Relaxed structures: amorphous Sb5Te68Se27

A learned potential made each cell by melting and quenching, and DFT then relaxed it at 0 K.

A cell of the glass, with its volume free (Sb4Se27Te67), relaxed in r2SCAN+rVV10:
98
Lattice="14.9443 0 0 0 14.9443 0 0 0 14.9443" pbc="T T T"
Te 8.556 3.235 0.098
Se 1.884 8.999 0.093
Te 5.803 8.323 0.335
Te 3.786 14.806 0.408
Te 2.296 5.566 0.713
Se 14.633 5.533 0.869
Te 5.764 5.6 0.991
Te 0.6 11.238 0.98
Te 10.981 1.66 1.472
Te 3.734 12.308 1.533
Se 7.862 12.881 1.47
Te 0.926 1.805 1.694
Te 14.199 13.916 1.709
Te 6.529 2.143 2.098
Se 2.838 3.479 2.143
Te 14.181 7.707 2.116
Te 3.929 8.993 2.443
Te 11.602 12.38 2.474
Te 9.103 6.616 2.899
Te 9.124 10.702 2.937
Te 11.205 4.782 3.039
Te 5.771 12.389 3.501
Te 14.293 3.054 3.707
Te 9.787 0.627 3.763
Se 4.336 1.045 3.805
Se 8.072 2.507 4.073
Te 4.936 6.166 4.121
Te 10.897 8.576 4.067
Se 5.839 8.552 4.252
Te 1.987 10.195 4.699
Te 13.931 6.925 4.775
Te 12.744 11.326 4.75
Te 1.677 6.157 4.941
Se 0.891 14.577 4.884
Te 13.629 0.849 5.32
Te 8.338 11.633 5.442
Te 3.396 2.658 5.491
Se 10.623 4.427 5.551
Te 3.77 12.274 5.646
Se 6.215 4.906 6.005
Te 5.812 14.623 6.03
Te 12.977 3.776 6.488
Te 8.014 6.682 6.547
Te 2.514 8.192 6.575
Se 10.463 8.481 6.576
Te 10.999 12.754 6.576
Te 0.662 12.87 6.895
Te 4.539 1.5 7.799
Se 7.116 13.344 7.945
Se 0.457 4.411 7.972
Te 13.36 13.925 8.135
Se 6.709 8.229 8.189
Te 12.364 9.703 8.22
Te 9.252 14.868 8.229
Te 7.35 2.986 8.371
Te 13.993 7.387 8.472
Te 9.843 4.331 8.823
Se 4.255 9.958 8.808
Se 3.647 5.948 8.859
Te 11.576 2.178 9.214
Te 1.236 10.613 9.192
Te 9.066 10.896 9.669
Sb 6.145 6.251 9.785
Se 0.53 1.101 10.114
Se 3.571 3.783 10.123
Te 14.891 3.604 10.281
Te 2.177 12.997 10.309
Te 10.472 8.199 10.371
Te 13.607 11.299 10.49
Te 12.63 6.199 10.63
Te 5.111 11.573 10.605
Sb 2.776 7.945 10.706
Te 6.88 2.183 11.067
Te 8.524 14.797 11.059
Te 2.877 1.217 11.269
Se 7.163 10.118 11.269
Te 10.668 12.374 11.315
Se 8.726 6.861 11.756
Te 11.06 1.379 11.885
Se 5.072 7.451 11.874
Se 1.313 6.232 12.132
Te 13.892 9.228 12.405
Sb 3.358 4.746 12.707
Te 10.828 4.652 12.88
Te 1.546 12.322 12.938
Te 3.359 10.133 13.151
Te 5.414 13.842 13.307
Se 2.176 2.443 13.376
Te 12.996 3.029 13.438
Se 7.274 0.676 13.641
Se 6.702 4.593 13.695
Te 13.314 14.352 14.058
Te 7.555 11.532 14.23
Se 9.734 9.965 14.318
Se 11.455 6.651 14.405
Sb 8.965 7.496 14.405
Te 13.054 10.426 14.668
Te 10.601 14.357 14.656

A cell of the glass, with its volume free (Sb6Se27Te69), relaxed in r2SCAN+rVV10:
102
Lattice="15.1215 0 0 0 15.1215 0 0 0 15.1215" pbc="T T T"
Te 6.424 7.963 0.087
Te 3.471 10.146 0.211
Se 14.3 1.607 0.395
Te 6.766 12.533 0.443
Te 3.008 14.489 0.404
Te 5.986 0.526 0.452
Te 4.955 3.257 0.476
Te 0.751 4.564 0.615
Te 8.511 6.056 0.607
Te 2.875 6.379 0.849
Te 11.88 9.229 0.792
Te 13.653 6.223 1.058
Te 8.592 1.384 1.223
Te 9.34 12.527 1.75
Se 12.129 13.617 1.729
Te 12.241 1.984 1.87
Te 4.627 12.06 2.14
Te 10.082 7.029 2.635
Te 2.257 9.1 2.552
Te 3.196 1.024 2.662
Te 14.666 12.531 2.681
Se 12.754 4.164 3.079
Te 6.938 9.343 3.12
Te 0.461 1.033 3.361
Te 6.05 6.672 3.411
Te 13.447 9.453 3.493
Se 1.838 11.526 3.546
Te 8.835 15.112 3.646
Se 3.217 4.171 3.824
Se 6.203 3.184 3.865
Te 0.514 4.036 3.871
Te 8.669 2.707 4.619
Se 1.23 6.832 4.864
Se 12.69 7.354 4.87
Te 8.791 5.97 4.999
Te 11.819 11.205 5.088
Te 12.747 14.856 5.206
Se 10.217 9.235 5.745
Te 7.743 10.07 5.663
Te 5.445 13.777 5.683
Se 5.081 7.127 5.792
Te 1.988 0.196 5.902
Te 11.614 2.808 5.861
Te 4.455 11.227 5.911
Sb 3.148 5.365 6.168
Te 5.177 2.737 6.26
Se 0.488 3.416 6.432
Te 0.229 11.111 6.352
Se 10.74 5.219 6.546
Sb 14.554 7.392 6.747
Te 8.038 13.264 6.734
Te 14.581 14.542 7.148
Te 7.469 3.633 7.613
Se 14.096 4.982 7.572
Se 10.817 12.443 7.905
Te 2.563 11.119 7.954
Te 11.169 1.632 8.365
Te 4.625 8.415 8.614
Te 13.979 10.324 8.652
Te 2.758 14.929 8.699
Se 7.921 15.025 8.66
Se 12.303 6.919 8.818
Sb 10.465 10.053 8.913
Te 13.79 1.484 9.054
Te 3.645 2.384 9.088
Te 7.138 7.451 9.264
Se 1.472 6.314 9.441
Se 6.273 4.94 9.494
Se 7.863 10.501 9.521
Te 13.418 12.66 10.06
Sb 9.355 13.426 10.287
Sb 1.115 3.89 10.489
Te 5.509 14.229 10.527
Te 3.505 7.069 10.912
Te 13.371 7.428 11.068
Se 7.927 1.861 11.19
Se 11.064 15.11 11.324
Se 1.231 9.847 11.353
Te 9.408 3.879 11.477
Te 11.578 10.739 11.64
Te 5.473 2.643 11.733
Te 0.651 12.24 11.795
Te 4.472 10.676 11.918
Te 0.745 0.641 12.049
Te 13.861 4.625 12.099
Sb 7.291 10.504 12.185
Se 7.391 13.545 12.161
Se 2.948 4.372 12.281
Se 11.186 6.717 12.32
Te 6.657 7.609 12.35
Se 3.953 13.158 12.393
Te 13.488 1.866 12.974
Te 10.24 8.831 13.411
Se 6.403 4.132 13.706
Te 2.016 7.929 13.712
Te 9.995 0.374 13.848
Te 2.637 1.786 13.78
Te 10.572 3.143 13.94
Te 9.829 12.124 14.121
Te 12.72 13.161 14.432
Te 14.323 8.476 14.5
Te 0.219 12.265 15.01

A cell of the glass, with its volume free (Sb4Se27Te67), relaxed in r2SCAN+rVV10:
98
Lattice="15.0106 0 0 0 15.0106 0 0 0 15.0106" pbc="T T T"
Te 2.164 14.668 0.012
Te 7.742 8.877 0.103
Te 2.063 3.043 0.335
Te 1.841 5.815 0.252
Se 9.704 5.321 0.376
Se 2.761 9.837 0.416
Te 13.36 3.107 0.529
Te 14.01 6.001 0.614
Se 12.932 0.279 0.98
Te 5.585 5.437 1.242
Se 9.49 10.627 1.17
Te 10.624 0.931 1.87
Te 7.302 14.952 2.082
Te 11.035 6.956 2.167
Te 6.121 11.222 2.184
Te 3.405 11.384 2.345
Te 7.777 2.726 2.432
Te 12.405 11.329 2.498
Se 4.772 0.196 2.738
Te 1.804 2.474 2.988
Te 2.787 6.94 3.103
Te 14.063 3.132 3.173
Te 0.372 8.266 3.363
Se 6.559 9.008 3.414
Te 0.003 11.831 3.376
Se 14.914 14.297 4.007
Te 8.095 5.304 4.079
Te 11.364 9.703 4.442
Te 10.878 5.423 4.464
Te 11.022 0.364 4.634
Te 8.282 0.893 5.098
Te 4.466 3.728 5.142
Te 4.738 0.923 5.221
Te 4.303 8.126 5.261
Te 14.35 6.563 5.406
Te 7.488 9.6 5.841
Te 7.409 12.3 5.84
Se 4.858 12.652 5.839
Se 0.213 1.933 6.053
Se 10.548 11.381 6.249
Te 7.004 3.91 6.418
Te 1.313 11.277 6.422
Te 12.659 12.89 6.466
Te 0.684 14.099 6.541
Te 12.876 2.857 6.7
Te 13.375 8.737 6.942
Se 9.881 3.736 7.198
Te 2.745 6.877 7.274
Se 8.601 0.095 7.576
Te 3.969 10.992 7.804
Se 13.829 4.88 7.921
Te 6.969 6.713 7.993
Te 5.461 0.656 8.639
Te 1.277 3.459 8.555
Te 10.604 6.058 8.579
Se 13.17 11.494 8.592
Se 4.706 6.068 8.847
Se 2.139 8.776 8.782
Te 12.221 1.127 8.998
Se 7.209 9.139 8.993
Se 6.474 2.933 9.112
Sb 9.378 2.106 9.197
Te 0.616 12.032 9.239
Te 2.794 1.05 9.308
Se 14.246 8.072 9.304
Te 9.892 11.884 9.847
Se 3.598 12.466 9.757
Te 7.236 12.5 10.129
Te 11.861 8.1 10.323
Se 10.035 4.802 10.731
Te 1.756 5.097 10.726
Te 11.061 14.149 10.919
Te 8.305 8.372 11.208
Te 12.59 4.169 11.544
Te 0.042 1.164 11.952
Se 4.869 9.545 12.034
Te 14.533 13.277 12.017
Te 6.089 5.771 12.098
Te 8.25 14.778 12.057
Te 2.751 0.55 12.338
Te 1.106 9.075 12.331
Se 0.32 3.853 12.438
Se 4.52 3.785 12.625
Te 11.879 10.482 12.577
Sb 7.133 10.747 12.647
Te 13.003 6.599 12.867
Sb 3.044 11.146 13.124
Se 5.779 14.773 13.17
Te 8.215 3.693 13.36
Te 9.935 1.5 13.715
Te 11.835 13.014 13.939
Te 9.981 7.437 13.986
Te 14.083 9.614 14.115
Te 5.11 7.354 14.176
Se 5.566 12.712 14.303
Se 0.577 12.767 14.338
Sb 5.743 2.991 14.827
Te 9.207 12.742 14.779

A cell of the glass, with its volume free (Sb6Se27Te69), relaxed in r2SCAN+rVV10:
102
Lattice="15.1915 0 0 0 15.1915 0 0 0 15.1915" pbc="T T T"
Se 10.503 2.147 0.191
Se 15.097 4.978 0.241
Te 0.133 11.179 0.156
Te 2.46 13.134 0.223
Te 7.365 12.438 0.314
Te 10.305 5.617 0.487
Te 11.824 13.623 0.609
Te 5.081 0.691 1.045
Se 3.049 6.32 1.034
Se 6.143 9.037 1.004
Te 14.823 0.981 1.18
Sb 8.56 3.512 1.3
Te 4.495 3.405 1.379
Te 3.317 8.988 1.537
Se 14.149 12.975 1.847
Te 14.03 3.524 2.042
Te 0.428 9.262 2.171
Se 8.765 11.551 2.414
Se 9.423 0.243 2.636
Te 6.786 5.977 2.829
Te 4.127 11.888 2.95
Sb 10.935 6.194 3.184
Te 2.493 3.258 3.308
Te 8.659 7.851 3.641
Te 11.808 9.694 3.632
Te 1.855 0.257 3.664
Te 8.052 13.587 3.737
Te 12.543 0.854 3.865
Te 3.764 7.678 4.028
Te 12.342 12.592 4.1
Se 10.036 3.968 4.182
Te 1.574 12.493 4.163
Se 6.621 2.334 4.418
Te 0.665 6.627 4.371
Te 5.223 10.312 5.006
Sb 7.64 4.637 5.146
Se 4.015 15.176 5.267
Sb 4.358 2.596 5.67
Te 13.771 5.259 5.664
Se 14.224 12.591 5.749
Te 14.399 0.706 5.846
Te 12.106 8.459 6.022
Te 1.513 8.642 6.212
Se 4.417 5.622 6.251
Te 10.4 12.453 6.35
Te 0.354 3.282 6.541
Se 6.769 12.03 6.594
Te 10.301 0.217 6.707
Te 9.451 8.302 7.062
Te 5.821 7.775 7.165
Te 2.815 11.692 7.167
Se 11.312 4.33 7.428
Te 6.146 0.003 7.541
Se 9.26 3.025 7.475
Te 2.132 5.729 7.784
Se 12.447 0.5 7.879
Se 5.79 2.446 8.069
Se 14.989 8.852 8.139
Te 12.358 11.97 8.259
Te 6.674 10.478 8.579
Te 0.982 13.181 8.684
Te 2.133 0.54 8.93
Te 6.971 6.061 9.073
Te 14.862 6.544 9.326
Te 4.058 10.72 9.562
Te 9.174 1.577 9.712
Te 12.264 3.79 9.689
Te 3.101 3.86 9.714
Te 10.255 8.659 9.703
Se 6.041 14.268 9.88
Te 10.312 11.399 10.042
Te 7.454 3.361 10.902
Se 10.972 5.657 10.922
Te 4.917 6.553 10.855
Te 14.703 1.151 11.029
Se 14.097 10.657 11.112
Sb 3.699 14.711 11.182
Te 0.783 4.319 11.404
Te 11.74 14.593 11.617
Se 1.305 11.101 11.768
Te 5.946 8.957 11.951
Te 8.951 14.618 12.036
Se 4.059 1.897 12.243
Te 13.436 8.537 12.277
Te 1.62 6.78 12.539
Te 9.255 4.646 12.575
Te 12.719 2.057 12.865
Se 5.76 13.465 13.109
Te 0.847 14.793 13.074
Te 12.487 12.543 13.342
Te 13.49 4.79 13.41
Te 8.754 11.196 13.409
Se 1.609 9.631 13.56
Te 3.979 11.627 13.587
Sb 6.259 1.247 13.704
Se 3.662 6.147 13.947
Te 6.799 7.598 14.298
Se 6.86 3.795 14.412
Te 1.627 1.782 14.544
Te 9.635 8.837 14.54
Te 12.574 9.3 14.813
Te 9.093 15.098 15.088

A cell of the glass, with its volume free (Sb4Se27Te67), relaxed in r2SCAN+rVV10:
98
Lattice="15.0079 0 0 0 15.0079 0 0 0 15.0079" pbc="T T T"
Te 11.053 1.454 0.19
Te 14.157 10.676 0.312
Te 13.467 13.595 0.617
Te 2.302 14.977 0.632
Te 8.874 12.764 0.664
Te 13.557 2.617 0.806
Te 3.29 10.694 0.8
Se 9.091 7.373 1.154
Te 10.134 5.115 1.32
Se 12.346 9.543 1.681
Se 4.589 2.909 2.024
Sb 7.12 3.567 2.026
Se 1.145 4.227 2.088
Se 7.941 0.834 2.273
Te 6.505 6.618 2.76
Te 5.046 9.998 2.8
Te 10.325 1.375 2.935
Te 12.029 13.197 2.89
Te 14.098 5.395 3.133
Se 1.05 11.635 3.205
Te 1.239 2.187 3.639
Te 8.244 12.628 3.584
Te 9.192 10.028 3.825
Te 1.251 8.56 3.943
Te 10.445 4.723 4.075
Te 4.168 5.865 4.103
Te 13.733 9.824 4.152
Te 5.389 12.334 4.258
Te 14.102 14.231 4.516
Se 12.174 7.841 4.613
Se 0.49 6.357 5.049
Te 8.538 6.523 5.174
Se 13.221 1.526 5.254
Te 6.542 3.573 5.281
Te 2.471 11.756 5.306
Se 8.458 1.904 5.8
Te 4.654 1.567 5.958
Te 2.322 3.012 6.05
Te 2.077 14.398 6.072
Te 11.811 12.263 6.275
Se 4.656 6.51 6.548
Te 9.827 10.392 6.613
Te 6.698 9.71 6.873
Te 11.437 0.647 7.011
Se 4.273 8.775 7.01
Te 12.12 8.068 7.33
Te 14.053 10.439 7.345
Te 10.207 3.059 7.448
Se 9.853 6.511 7.484
Se 6.943 14.558 7.519
Te 13.795 5.175 7.667
Te 1.235 8.594 8.067
Te 5.159 12.984 8.553
Te 1.275 13.41 8.72
Te 9.12 13.951 8.814
Te 7.663 8.272 9.076
Te 3.788 4.639 9.24
Se 6.196 3.611 9.331
Se 12.598 3.842 9.419
Te 14.382 0.186 9.534
Te 0.693 6.336 9.496
Te 3.586 0.213 9.714
Te 11.973 12.633 9.805
Te 10.004 10.618 9.867
Te 1.152 2.327 10.246
Te 11.632 8.348 10.418
Se 3.323 10.906 10.471
Te 5.914 1.525 10.819
Se 4.469 7.514 10.927
Te 9.247 0.934 11.014
Te 0.782 11.134 11.048
Te 9.284 4.593 11.057
Te 6.113 9.499 11.118
Te 6.668 13.036 11.25
Se 3.062 3.943 11.513
Te 13.18 5.497 11.705
Se 8.237 6.794 11.89
Te 11.919 0.878 12.048
Sb 5.92 5.678 12.338
Sb 4.001 12.757 12.416
Te 12.869 9.906 12.626
Te 12.142 13.091 12.557
Se 11.094 4.312 12.774
Te 2.075 7.805 12.754
Te 14.81 2.563 13.204
Te 8.139 14.49 13.325
Te 0.928 14.955 13.268
Se 1.272 11.873 13.42
Se 5.053 10.855 13.91
Se 7.111 3.409 14.324
Se 13.104 6.576 14.252
Te 10.791 8.769 14.256
Te 8.499 10.409 14.28
Sb 4.669 2.508 14.464
Se 3.383 6.382 14.539
Se 5.583 7.128 14.458
Te 5.015 14.698 14.876
Te 0.305 7.57 14.998

A cell of the glass, with its volume free (Sb6Se27Te69), relaxed in r2SCAN+rVV10:
102
Lattice="15.241 0 0 0 15.241 0 0 0 15.241" pbc="T T T"
Se 11.16 0.298 0.281
Te 3.125 0.769 0.433
Te 14.899 11.139 0.366
Sb 8.86 14.284 0.49
Te 8.015 2.879 0.7
Te 13.578 5.967 0.772
Te 10.297 8.912 0.828
Te 3.747 11.587 0.917
Se 4.073 5.338 0.982
Te 9.248 5.387 0.981
Te 14.635 2.891 1.276
Te 0.237 0.208 1.761
Te 12.17 12.339 1.892
Te 1.049 7.889 1.981
Te 6.342 9.738 1.963
Se 9.587 12.331 2.212
Se 4.428 14.004 2.383
Te 12.476 9.405 2.491
Te 2.111 5.238 2.564
Te 6.095 5.835 2.568
Se 12.474 6.632 2.992
Te 8.696 8.527 3.088
Te 10.044 1.477 3.265
Te 1.979 10.756 3.288
Te 6.19 3.173 3.503
Te 13.355 2.775 3.71
Te 7.783 15.237 3.793
Te 2.246 2.363 4.06
Te 2.639 13.383 4.142
Te 14.992 7.463 4.43
Te 4.176 7.224 4.689
Te 9.99 4.087 4.781
Te 8.745 12.877 4.877
Te 5.093 9.897 5
Te 13.954 12.877 5.135
Te 0.251 3.695 5.471
Te 4.579 2.953 5.8
Te 5.056 13.31 5.765
Te 11.311 8.099 5.87
Se 7.354 9.411 6.12
Te 8.102 5.663 6.176
Te 1.937 7.86 6.301
Te 12.56 14.929 6.288
Se 11.892 3.587 6.425
Se 0.851 12.732 6.591
Te 8.348 1.516 7.266
Se 7.494 13.304 7.301
Te 13.457 7.34 7.409
Te 2.329 5.116 7.48
Se 13.848 9.9 7.721
Te 1.859 0.27 7.8
Te 6.752 3.802 7.954
Se 11.797 13.029 7.952
Te 9.352 7.828 8.153
Te 10.814 2.015 8.334
Te 3.885 13.005 8.291
Sb 0.994 10.676 8.393
Sb 7.383 10.887 8.547
Te 5.441 6.78 8.591
Se 4.794 10.622 8.832
Te 14.314 2.725 9.146
Te 2.544 2.49 9.422
Te 10.888 5.127 9.478
Te 10.864 9.832 9.464
Te 0.651 5.749 9.635
Se 10.578 13.88 9.711
Te 15.093 14.791 9.688
Se 5.079 2.294 9.915
Sb 6.349 14.983 10.033
Se 1.723 8.02 10.223
Te 7.323 8.093 10.287
Se 0.346 12.276 10.384
Se 4.583 5.541 10.715
Se 7.49 12.531 10.931
Se 9.099 4.515 11.102
Te 12.406 6.934 11.143
Se 4.235 14.325 11.453
Te 12.242 14.87 11.477
Te 10.008 1.936 11.616
Te 13.699 2.821 11.834
Te 9.527 9.811 11.857
Se 7.79 0.813 12.117
Te 15.022 9.086 12.127
Sb 5.237 11.988 12.056
Te 4.102 7.481 12.333
Te 2.04 10.643 12.645
Te 14.84 5.239 12.787
Te 10.539 7.308 13.062
Te 1.975 1.696 13.287
Te 2.276 4.402 13.434
Te 6.474 6.848 13.797
Se 13.272 10.369 13.812
Se 9.518 12.705 13.806
Se 0.709 12.945 14.04
Se 6.254 3.38 14.16
Sb 11.997 13.361 14.278
Te 5.707 0.751 14.43
Te 7.334 9.329 14.5
Te 11.415 4.681 14.619
Se 3.175 9.407 14.638
Te 5.947 12.935 14.663
Se 14.623 14.906 14.661
